Relaxed structures from a DFT study of the gas-phase protolysis MoOCl4 + HCOOH → MoO(HCOO)Cl3 + HCl

They can include metastable forms and fragments. Learned potentials proposed many of the starting structures.

A free molecule (1 C, 3 Cl, 1 H, 1 Mo and 3 O atoms, singlet), relaxed in ωB97X-D3(BJ):
9
pbc="F F F"
Mo -0.142 0.551 0.789
Cl 2.131 0.559 0.73
Cl -0.218 2.767 0.509
Cl -2.296 0.33 0.091
O -0.357 0.285 2.382
O 0.23 0.021 -1.593
C 0.228 -1.137 -1.178
H 0.369 -2.021 -1.824
O 0.055 -1.355 0.094

The reactants' complex (1 C, 4 Cl, 2 H, 1 Mo and 3 O atoms, singlet), relaxed in ωB97X-D3(BJ):
11
pbc="F F F"
Mo -1.112 -0.354 0.937
Cl -0.817 1.24 2.503
Cl 0.274 -1.799 1.995
Cl -0.859 -1.753 -0.961
Cl -1.81 1.219 -0.576
O -2.553 -0.942 1.412
O 1.011 0.51 0.235
C 1.605 0.696 -0.814
H 2.528 1.301 -0.854
O 1.261 0.234 -1.989
H 0.471 -0.351 -1.889
